Relaxed structures: I4/mcm Hf2Si(101) on Pnma Sb2Se3(101)

5 cells of Hf2Si(101) on 2 of Sb2Se3(101), with [10-1] along [010]; the film is strained by +2.2% and −4.1% in the plane and +0.3% along its normal. The learned potential PET-MAD placed the film on the substrate, for up to three pairs of terminations. DFT then relaxed up to 6 Å on each side of the interface, with the rest of the substrate held and the rest of the film rigid, and the same atoms of each slab alone.

The interface (60 Hf, 48 Sb, 72 Se and 30 Si atoms), relaxed in r2SCAN+rVV10:
210
Lattice="-7.983 0 0 -3.9915 -16.7098 0 0 0 50.4" pbc="T T F"
Se -4.987 -1.795 6.677
Se -0.995 -1.795 6.677
Se -6.984 -4.919 7.935
Se -2.993 -4.919 7.935
Sb -6.981 -2.295 8.335
Sb -2.99 -2.295 8.335
Se -6.995 -8.426 8.374
Se -3.003 -8.426 8.374
Sb -8.991 -10.117 8.834
Sb -5 -10.117 8.834
Se -10.979 -12.593 9.798
Se -6.988 -12.593 9.798
Sb -8.98 -5.675 9.762
Sb -4.989 -5.675 9.762
Sb -8.988 -14.713 10.413
Sb -4.996 -14.713 10.413
Se -4.987 -3.3 10.772
Se -0.995 -3.3 10.772
Se -10.979 -16.526 11.137
Se -6.988 -16.526 11.137
Se -8.987 -9.746 11.431
Se -4.996 -9.746 11.431
Se -6.982 -6.314 11.946
Se -2.99 -6.314 11.946
Sb -6.996 -11.61 12.177
Sb -3.004 -11.61 12.177
Se -8.981 -13.74 12.808
Se -4.989 -13.74 12.808
Sb -6.985 -3.865 12.824
Sb -2.994 -3.865 12.824
Sb -10.977 -16.084 13.788
Sb -6.985 -16.084 13.788
Se -4.989 -1.162 13.951
Se -0.998 -1.162 13.951
Sb -8.981 -7.212 14.289
Sb -4.989 -7.212 14.289
Se -8.981 -4.567 14.666
Se -4.989 -4.567 14.666
Se -8.981 -10.399 14.86
Se -4.989 -10.399 14.86
Se -6.985 -7.321 16.081
Se -2.994 -7.321 16.081
Se -10.977 -13.154 16.276
Se -6.985 -13.154 16.276
Sb -6.985 -10.508 16.652
Sb -2.994 -10.508 16.652
Se -10.977 -16.558 16.99
Se -6.985 -16.558 16.99
Sb -4.989 -1.637 17.153
Sb -0.998 -1.637 17.153
Sb -8.981 -13.855 18.118
Sb -4.989 -13.855 18.118
Se -6.985 -3.981 18.134
Se -2.994 -3.981 18.134
Sb -8.981 -6.113 18.749
Sb -4.989 -6.113 18.749
Se -8.981 -11.417 19.025
Se -4.989 -11.417 19.025
Se -6.985 -7.933 19.506
Se -2.994 -7.933 19.506
Se -4.989 -1.18 19.786
Se -0.998 -1.18 19.786
Se -10.977 -14.406 20.267
Se -6.985 -14.406 20.267
Sb -6.985 -3 20.543
Sb -2.994 -3 20.543
Sb -6.985 -11.968 21.175
Sb -2.994 -11.968 21.175
Se -8.981 -5.132 21.159
Se -4.989 -5.132 21.159
Sb -6.985 -7.476 22.139
Sb -2.994 -7.476 22.139
Se -8.981 -9.264 22.302
Se -4.989 -9.264 22.302
Sb -8.981 -15.315 22.64
Sb -4.989 -15.315 22.64
Se -8.981 -12.669 23.017
Se -4.989 -12.669 23.017
Se -4.989 -1.792 23.211
Se -0.998 -1.792 23.211
Se -10.977 -15.424 24.432
Se -6.985 -15.424 24.432
Se -6.985 -4.546 24.627
Se -2.994 -4.546 24.627
Sb -6.985 -1.9 25.004
Sb -2.994 -1.9 25.004
Se -6.985 -7.951 25.341
Se -2.994 -7.951 25.341
Sb -8.981 -9.739 25.504
Sb -4.989 -9.739 25.504
Sb -8.981 -5.248 26.469
Sb -4.989 -5.248 26.469
Se -2.995 -12.013 26.576
Se -7 -12.011 26.682
Se -0.955 -2.722 27.258
Sb -8.925 -14.348 27.423
Se -4.968 -2.757 27.397
Sb -5.026 -14.378 27.683
Se -8.978 -9.072 28.05
Se -4.999 -9.116 28.155
Se -10.972 -16.03 28.276
Se -6.966 -16.019 28.334
Se -2.979 -5.79 28.426
Se -7.25 -5.247 28.816
Sb -2.993 -10.971 28.894
Sb -7.02 -10.804 28.938
Sb -2.903 -3.296 28.976
Se -8.97 -13.082 29.714
Se -5.045 -12.787 29.928
Sb -6.921 -3.026 30.498
Sb -7.135 -7.05 30.642
Sb -9.732 -8.137 30.96
Sb -10.598 -15.133 31.093
Se -4.827 -4.825 31.217
Se -4.629 -1.689 31.193
Se -0.697 -1.003 31.168
Sb -6.581 -15.293 32.057
Se -6.046 -9.257 32.255
Se -2.037 -4.945 32.344
Se -10.435 -11.711 32.371
Hf -4.633 -13.353 32.678
Hf -5.034 -6.795 32.924
Hf -8.93 -16.674 33.011
Hf -8.698 -9.941 32.971
Hf -8.607 -2.981 32.956
Si -6.341 -11.365 33.424
Hf -3.983 -3.252 33.354
Si -2.502 -7.833 33.481
Si -6.446 -4.381 33.463
Si -2.463 -1.052 33.501
Si -10.38 -14.502 33.633
Hf -8.085 -13.278 33.581
Hf -8.088 -6.529 33.601
Hf -4.024 -16.621 33.696
Hf -3.985 -10.027 33.8
Hf -2.531 -5.471 35.021
Hf -6.515 -15.484 35.091
Hf -10.46 -12.182 35.133
Hf -6.508 -8.793 35.054
Hf -6.478 -2.104 35.089
Si -4.028 -14.441 35.398
Si -7.969 -11.125 35.377
Si -4.022 -7.779 35.422
Si -8.004 -4.39 35.391
Si -4.007 -1.094 35.363
Hf -5.528 -5.524 35.742
Hf -5.499 -12.192 35.803
Hf -9.507 -8.865 35.776
Hf -1.515 -2.114 35.805
Hf -9.523 -15.549 35.879
Hf -8.021 -13.376 37.047
Hf -8.034 -6.695 37.047
Hf -4.033 -3.37 37.031
Hf -4.03 -10.052 37.064
Hf -0.036 -0.003 37.072
Si -5.561 -7.771 37.432
Si -1.565 -4.417 37.428
Si -5.566 -14.45 37.456
Si -9.546 -11.112 37.457
Si -5.562 -1.099 37.462
Hf -11.077 -13.393 37.821
Hf -7.091 -10.046 37.812
Hf -3.098 -6.685 37.792
Hf -7.079 -3.356 37.797
Hf -3.095 -0.016 37.821
Hf -9.588 -15.513 39.074
Hf -5.596 -12.171 39.074
Hf -9.588 -8.829 39.074
Hf -5.596 -5.487 39.074
Hf -1.605 -2.146 39.074
Si -7.116 -14.449 39.48
Si -3.125 -11.107 39.48
Si -7.116 -7.765 39.48
Si -3.125 -4.423 39.48
Si -7.116 -1.081 39.48
Hf -4.641 -15.515 39.853
Hf -8.632 -12.173 39.853
Hf -4.641 -8.831 39.853
Hf -8.632 -5.489 39.853
Hf -4.641 -2.147 39.853
Hf -11.151 -13.37 41.134
Hf -7.159 -10.028 41.134
Hf -3.168 -6.686 41.134
Hf -7.159 -3.344 41.134
Hf -3.168 -0.002 41.134
Si -8.678 -14.44 41.488
Si -4.687 -11.098 41.488
Si -8.678 -7.756 41.488
Si -4.687 -4.415 41.488
Si -0.695 -1.073 41.488
Hf -6.195 -13.388 41.92
Hf -10.186 -10.046 41.92
Hf -6.195 -6.704 41.92
Hf -2.203 -3.362 41.92
Hf -6.195 -0.02 41.92
Hf -4.637 -15.527 43.075
Hf -8.629 -12.185 43.075
Hf -4.637 -8.844 43.075
Hf -8.629 -5.502 43.075
Hf -4.637 -2.159 43.075
Si -10.214 -14.378 43.648
Si -6.222 -11.036 43.648
Si -2.231 -7.694 43.648
Si -6.222 -4.352 43.648
Si -2.231 -1.01 43.648
Hf -7.772 -15.533 43.783
Hf -3.78 -12.191 43.783
Hf -7.771 -8.849 43.783
Hf -3.78 -5.507 43.783
Hf -7.771 -2.165 43.783

The strained slab of I4/mcm Hf2Si(101) alone (60 Hf and 30 Si atoms), relaxed in r2SCAN+rVV10:
90
Lattice="-7.983 0 0 -3.9915 -16.7098 0 0 0 24" pbc="T T F"
Hf -4.976 -13.424 6.681
Hf -8.967 -10.082 6.681
Hf -4.976 -6.74 6.681
Hf -0.984 -3.398 6.681
Hf -4.976 -0.056 6.681
Si -10.452 -14.467 6.844
Si -6.461 -11.125 6.844
Si -2.469 -7.783 6.844
Si -6.461 -4.441 6.844
Si -2.469 -1.099 6.844
Hf -4.044 -16.676 7.379
Hf -8.035 -13.334 7.379
Hf -4.044 -9.992 7.379
Hf -8.035 -6.65 7.379
Hf -4.043 -3.308 7.379
Hf -6.483 -15.487 8.534
Hf -10.474 -12.145 8.534
Hf -6.483 -8.803 8.534
Hf -2.491 -5.462 8.534
Hf -6.483 -2.119 8.534
Si -3.993 -14.444 8.97
Si -7.984 -11.102 8.97
Si -3.993 -7.76 8.97
Si -7.984 -4.418 8.97
Si -3.993 -1.076 8.97
Hf -9.505 -15.511 9.314
Hf -5.514 -12.169 9.314
Hf -9.505 -8.827 9.314
Hf -5.514 -5.485 9.314
Hf -1.522 -2.143 9.314
Hf -8.041 -13.367 10.615
Hf -4.049 -10.024 10.615
Hf -8.041 -6.683 10.615
Hf -4.049 -3.341 10.615
Hf -0.058 0.001 10.615
Si -5.562 -14.435 10.973
Si -9.553 -11.093 10.973
Si -5.562 -7.751 10.973
Si -1.57 -4.409 10.973
Si -5.562 -1.067 10.973
Hf -7.097 -16.703 11.366
Hf -11.088 -13.361 11.366
Hf -7.097 -10.02 11.366
Hf -3.106 -6.678 11.366
Hf -7.097 -3.336 11.366
Hf -9.588 -15.487 12.616
Hf -5.596 -12.145 12.616
Hf -9.588 -8.803 12.616
Hf -5.596 -5.461 12.616
Hf -1.605 -2.119 12.616
Si -7.117 -14.423 13.022
Si -3.125 -11.081 13.022
Si -7.116 -7.739 13.022
Si -3.125 -4.397 13.022
Si -7.117 -1.055 13.022
Hf -4.641 -15.489 13.395
Hf -8.633 -12.147 13.395
Hf -4.641 -8.805 13.395
Hf -8.633 -5.463 13.395
Hf -4.641 -2.121 13.395
Hf -7.159 -16.686 14.676
Hf -11.151 -13.344 14.676
Hf -7.159 -10.002 14.676
Hf -3.168 -6.66 14.676
Hf -7.159 -3.318 14.676
Si -8.678 -14.414 15.031
Si -4.687 -11.072 15.031
Si -8.678 -7.731 15.031
Si -4.687 -4.388 15.031
Si -0.695 -1.047 15.031
Hf -10.186 -16.704 15.463
Hf -6.195 -13.362 15.463
Hf -10.186 -10.02 15.463
Hf -6.195 -6.678 15.463
Hf -2.203 -3.336 15.463
Hf -4.637 -15.501 16.617
Hf -8.629 -12.159 16.617
Hf -4.637 -8.818 16.617
Hf -8.629 -5.476 16.617
Hf -4.637 -2.134 16.617
Si -10.214 -14.352 17.19
Si -6.223 -11.01 17.19
Si -2.231 -7.668 17.19
Si -6.223 -4.326 17.19
Si -2.231 -0.984 17.19
Hf -7.772 -15.507 17.326
Hf -3.78 -12.165 17.326
Hf -7.772 -8.823 17.326
Hf -3.78 -5.481 17.326
Hf -7.772 -2.139 17.326
